Relaxed surfaces of KAlSb4 (Pnma)

Miller indices refer to the conventional cell with roughly a = 10.4 Å, b = 4.2 Å, c = 17.9 Å. A slab's termination, or an adsorbate's site, needn't be the most stable one. Unless it was free, the lattice is the bulk crystal's, which may come from another functional.

A (001) slab (8 Al, 8 K and 32 Sb atoms), relaxed in r2SCAN+rVV10 with the first 24 atoms held:
48
Lattice="8.4589 0 0 0 10.3986 0 0 0 33.4675" pbc="T T F"
Al 3.172 8.473 13.201
Al 7.402 8.473 13.201
Sb 1.057 6.932 13.765
Sb 5.287 6.932 13.765
K 1.057 3.33 14.361
K 5.287 3.33 14.361
Sb 3.172 0.358 14.645
Sb 7.402 0.358 14.645
Sb 1.057 10.041 16.45
Sb 5.287 10.041 16.45
K 3.172 7.069 16.734
K 7.402 7.069 16.734
Sb 3.172 3.466 17.329
Sb 7.402 3.466 17.329
Al 1.057 1.925 17.893
Al 5.287 1.925 17.893
Sb 1.057 6.429 19.567
Sb 5.287 6.429 19.567
Sb 3.172 4.526 19.971
Sb 7.402 4.526 19.971
Sb 3.172 9.725 20.077
Sb 7.402 9.725 20.077
Sb 1.057 1.229 20.482
Sb 5.287 1.229 20.482
K 5.287 8.443 7.971
Sb 1.057 1.609 8.151
Sb 5.287 1.611 8.277
Al 3.132 2.691 9.343
Al 7.442 2.691 9.343
Sb 3.128 9.013 10.573
Sb 7.445 9.013 10.573
Sb 1.057 0.64 10.895
Sb 5.287 0.536 10.984
Sb 1.057 5.988 11.093
Sb 5.287 5.992 11.087
Sb 3.17 4.07 11.57
Sb 7.403 4.07 11.57
Al 1.057 7.148 22.137
Al 5.287 7.163 22.178
Sb 3.174 8.686 22.735
Sb 7.399 8.686 22.735
K 3.193 1.951 23.232
K 7.38 1.951 23.232
Sb 1.057 4.798 23.494
Sb 5.287 4.849 23.55
Sb 3.156 4.908 25.401
Sb 7.418 4.908 25.401
K 1.057 7.801 25.589

A (101) slab (8 Al, 8 K and 32 Sb atoms), relaxed in r2SCAN+rVV10:
48
Lattice="4.2294 0 0 0 20.7077 0 0 0 32.3377" pbc="T T F"
Sb 3.172 3.61 7.856
K 3.172 9.538 8.513
Sb 1.057 20.219 8.776
Sb 3.172 13.162 8.868
Al 3.172 1.181 9.002
K 3.172 17.431 9.323
Sb 1.057 4.114 9.745
Sb 1.057 6.954 9.748
Sb 1.057 14.743 9.918
Sb 1.057 10.851 10.948
Al 3.172 7.244 11.369
Sb 3.172 1.615 11.687
Sb 1.057 20.409 11.673
Al 1.057 13.234 12.114
Sb 3.172 9.662 12.517
Sb 3.172 16.293 13.102
Sb 3.172 5.531 13.427
Sb 3.172 13.539 13.736
K 1.057 2.843 14.252
Al 1.057 19.54 14.315
Sb 1.057 6.91 14.792
Sb 1.057 16.973 14.916
K 1.057 10.947 15.198
Sb 3.172 0.122 15.281
Sb 1.057 5.1 17.057
K 3.172 14.983 17.14
Sb 3.172 8.957 17.422
Sb 3.172 19.02 17.546
Al 3.172 6.389 18.023
K 3.172 2.379 18.086
Sb 1.057 12.39 18.602
Sb 1.057 20.399 18.91
Sb 1.057 9.637 19.235
Sb 1.057 16.267 19.821
Al 3.172 12.696 20.223
Sb 1.057 3.607 20.651
Sb 3.172 5.52 20.664
Al 1.057 18.686 20.968
Sb 3.172 15.078 21.389
Sb 3.172 11.187 22.42
Sb 3.172 1.108 22.593
Sb 3.172 18.976 22.59
K 1.057 8.499 23.015
Al 1.057 4.041 23.336
Sb 1.057 12.768 23.47
Sb 3.172 5.71 23.562
K 1.057 16.391 23.825
Sb 1.057 1.611 24.482

A (101) slab (8 Al, 8 K and 32 Sb atoms), relaxed in r2SCAN+rVV10:
48
Lattice="4.2294 0 0 0 20.7077 0 0 0 32.3377" pbc="T T F"
Sb 3.172 3.615 7.865
K 3.172 9.523 8.498
Sb 1.057 20.228 8.654
Al 3.172 1.158 8.947
Sb 3.172 13.16 8.904
K 3.172 17.516 9.414
Sb 1.057 6.945 9.718
Sb 1.057 4.105 9.757
Sb 1.057 14.76 9.915
Sb 1.057 10.866 10.943
Al 3.172 7.239 11.338
Sb 1.057 20.298 11.639
Sb 3.172 1.516 11.651
Al 1.057 13.248 12.118
Sb 3.172 9.657 12.499
Sb 3.172 16.323 13.137
Sb 3.172 5.506 13.373
Sb 3.172 13.561 13.738
K 1.057 2.819 14.201
Al 1.057 19.569 14.332
Sb 1.057 6.872 14.752
Sb 1.057 16.999 14.953
K 1.057 10.942 15.188
Sb 3.172 0.14 15.314
Sb 1.057 5.082 17.023
K 3.172 14.987 17.15
Sb 3.172 8.931 17.385
Sb 3.172 19.057 17.585
Al 3.172 6.36 18.005
K 3.172 2.403 18.137
Sb 1.057 12.369 18.6
Sb 1.057 20.423 18.965
Sb 1.057 9.607 19.201
Sb 1.057 16.272 19.839
Al 3.172 12.682 20.22
Sb 1.057 3.706 20.687
Sb 3.172 5.631 20.699
Al 1.057 18.69 21
Sb 3.172 15.064 21.394
Sb 3.172 11.17 22.423
Sb 3.172 1.117 22.581
Sb 3.172 18.985 22.62
K 1.057 8.413 22.923
Al 1.057 4.064 23.39
Sb 1.057 12.77 23.434
Sb 3.172 5.702 23.684
K 1.057 16.407 23.84
Sb 1.057 1.607 24.473

A (001) slab (4 Al, 4 K and 16 Sb atoms), relaxed in r2SCAN+rVV10 with the first 12 atoms held:
24
Lattice="4.2294 0 0 0 10.3986 0 0 0 32.8718" pbc="T T F"
Al 3.172 8.473 12.606
Sb 1.057 6.932 13.17
K 1.057 3.33 13.765
Sb 3.172 0.358 14.049
Sb 1.057 10.041 15.854
K 3.172 7.069 16.138
Sb 3.172 3.466 16.734
Al 1.057 1.925 17.298
Sb 1.057 6.429 18.971
Sb 3.172 4.526 19.376
Sb 3.172 9.725 19.481
Sb 1.057 1.229 19.886
Sb 1.057 1.567 7.694
Al 3.172 2.766 8.693
Sb 3.172 9.068 9.958
Sb 1.057 0.56 10.438
Sb 1.057 5.915 10.52
Sb 3.172 4.034 11.011
Al 1.057 7.112 21.563
Sb 3.172 8.68 22.139
K 3.172 2.002 22.628
Sb 1.057 4.789 22.929
Sb 3.172 4.925 24.862
K 1.057 7.773 24.919

A (103) slab (8 Al, 8 K and 32 Sb atoms), relaxed in r2SCAN+rVV10 with the first 24 atoms held:
48
Lattice="4.2294 0 0 0 35.9703 0 0 0 29.2647" pbc="T T F"
Sb 3.172 3.842 12.224
Sb 3.172 28.342 12.329
Sb 1.057 17.174 12.649
K 1.057 21.412 12.673
Sb 3.172 10.637 12.957
Sb 3.172 35.78 13.005
Al 3.172 33.081 13.12
Sb 1.057 12.49 13.553
Sb 1.057 29.791 13.628
Sb 1.057 24.833 13.949
Al 3.172 26.45 14.228
K 3.172 6.67 14.534
K 1.057 2.246 14.731
Al 1.057 18.435 15.037
Sb 3.172 20.053 15.315
Sb 3.172 15.094 15.637
Sb 3.172 32.396 15.711
Al 1.057 11.804 16.145
Sb 1.057 9.106 16.26
Sb 1.057 34.248 16.308
K 3.172 23.473 16.592
Sb 3.172 27.711 16.616
Sb 1.057 16.543 16.936
Sb 1.057 5.073 17.041
Sb 1.057 3.18 8.213
Sb 3.172 1.28 8.336
K 3.172 33.779 9.584
Sb 3.172 11.181 10.062
Sb 3.172 5.972 10.364
Al 1.057 9.649 10.365
Al 1.057 2.818 10.891
Sb 1.057 0.155 11.067
K 3.172 14.469 11.618
Sb 1.057 7.394 11.712
Sb 1.057 32.02 11.876
Sb 3.172 18.977 12.305
Sb 1.057 25.908 16.96
Sb 3.172 12.866 17.389
Sb 3.172 1.521 17.553
K 1.057 30.417 17.647
Sb 3.172 8.76 18.198
Al 3.172 6.097 18.374
Sb 1.057 2.943 18.901
Al 3.172 35.237 18.9
Sb 1.057 33.705 19.202
K 1.057 11.107 19.68
Sb 1.057 7.635 20.929
Sb 3.172 5.735 21.052

A (102) slab (8 Al, 8 K and 32 Sb atoms), relaxed in r2SCAN+rVV10 with the first 26 atoms held:
48
Lattice="4.2294 0 0 0 27.4446 0 0 0 30.8835" pbc="T T F"
Sb 3.172 8.218 12.047
Al 1.057 11.613 12.088
Sb 1.057 18.101 12.226
Sb 3.172 13.149 12.666
Al 3.172 19.636 12.805
Sb 1.057 23.031 12.846
Al 3.172 26.357 12.968
Sb 3.172 1.585 13.363
Sb 3.172 5.692 13.358
Sb 1.057 9.397 13.595
K 3.172 16.267 14.565
Sb 3.172 12.227 15.359
Sb 3.172 20.424 15.388
Sb 3.172 25.195 15.383
K 1.057 3.651 15.518
K 3.172 8.033 16.159
Sb 1.057 13.934 16.294
Sb 1.057 18.705 16.289
Sb 1.057 26.902 16.318
K 1.057 22.862 17.112
Sb 3.172 2.288 18.082
Sb 1.057 5.993 18.32
Sb 1.057 10.1 18.314
Al 1.057 12.772 18.71
Sb 3.172 16.098 18.832
Al 1.057 19.493 18.873
Sb 3.172 12.585 8.348
K 3.172 8.47 8.361
Sb 3.172 3.898 8.863
Sb 1.057 5.723 9.338
Sb 1.057 11.064 9.446
K 3.172 0.21 9.64
K 1.057 14.95 10.425
Sb 3.172 21.869 11.306
Sb 1.057 2.287 11.526
Sb 1.057 25.556 11.544
Al 1.057 4.923 11.914
Sb 3.172 21.019 18.844
Sb 1.057 25.784 19.065
Al 3.172 27.318 19.083
Sb 1.057 3.475 19.647
Al 3.172 6.746 19.815
Sb 3.172 9.4 20.143
Sb 3.172 13.575 20.146
Sb 1.057 17.266 20.394
K 1.057 11.467 22.045
Sb 3.172 5.772 22.356
Sb 1.057 7.642 22.62

A (203) slab (12 Al, 12 K and 48 Sb atoms), relaxed in r2SCAN+rVV10 with the first 39 atoms held:
72
Lattice="4.2294 0 0 0 47.4963 0 0 0 30.5764" pbc="T T F"
K 3.172 29.207 12.102
Sb 3.172 2.891 12.334
Al 1.057 12.999 12.504
Sb 3.172 6.957 12.915
Sb 1.057 35.028 13.079
Sb 3.172 41.582 13.109
Sb 3.172 23.247 13.185
Sb 3.172 14.436 13.296
Sb 1.057 19.4 13.568
Sb 1.057 10.59 13.68
Sb 1.057 39.751 13.755
Sb 3.172 46.305 13.786
Sb 1.057 26.879 13.949
Al 3.172 20.838 14.36
Sb 1.057 30.945 14.53
K 1.057 4.629 14.762
Sb 1.057 24.191 14.886
Sb 1.057 0.364 14.955
K 1.057 43.748 15.164
Al 1.057 33.533 15.303
Al 3.172 27.466 15.482
K 3.172 17.252 15.621
Sb 3.172 13.14 15.83
Sb 3.172 36.808 15.899
K 3.172 8.874 16.023
Sb 3.172 30.054 16.255
Al 1.057 40.162 16.425
Sb 3.172 34.12 16.836
Sb 1.057 14.695 16.999
Sb 3.172 21.249 17.03
Sb 3.172 2.913 17.105
Sb 3.172 41.599 17.217
Sb 1.057 46.563 17.489
Sb 1.057 37.753 17.6
Sb 1.057 19.418 17.676
Sb 3.172 25.971 17.706
Sb 1.057 6.546 17.87
Al 3.172 0.505 18.281
Sb 1.057 10.612 18.451
Sb 3.172 5.825 8.211
K 3.172 10.424 8.384
K 3.172 2.062 8.457
Sb 1.057 7.564 8.938
Sb 3.172 14.507 8.942
Sb 3.172 43.602 9.141
Sb 1.057 12.846 9.812
Sb 1.057 47.193 10.057
Sb 1.057 39.668 10.341
Al 3.172 41.24 10.403
Sb 1.057 3.849 10.615
Sb 1.057 44.466 10.882
K 1.057 16.548 11.34
Al 1.057 6.405 11.372
Al 3.172 0.317 11.578
K 3.172 37.458 11.867
Sb 3.172 9.635 12.001
Sb 3.172 33.326 12.245
K 1.057 31.77 18.441
Sb 1.057 27.679 18.527
Sb 1.057 3.889 18.808
K 1.057 23.525 18.922
Al 1.057 13.202 19.212
Al 3.172 7.09 19.447
Sb 3.172 16.493 19.927
Sb 3.172 9.665 20.162
Al 1.057 19.711 20.397
Sb 3.172 21.284 20.438
Sb 3.172 13.772 20.758
Sb 1.057 17.359 21.667
Sb 3.172 5.752 21.821
K 1.057 11.424 22.344
Sb 1.057 7.561 22.361
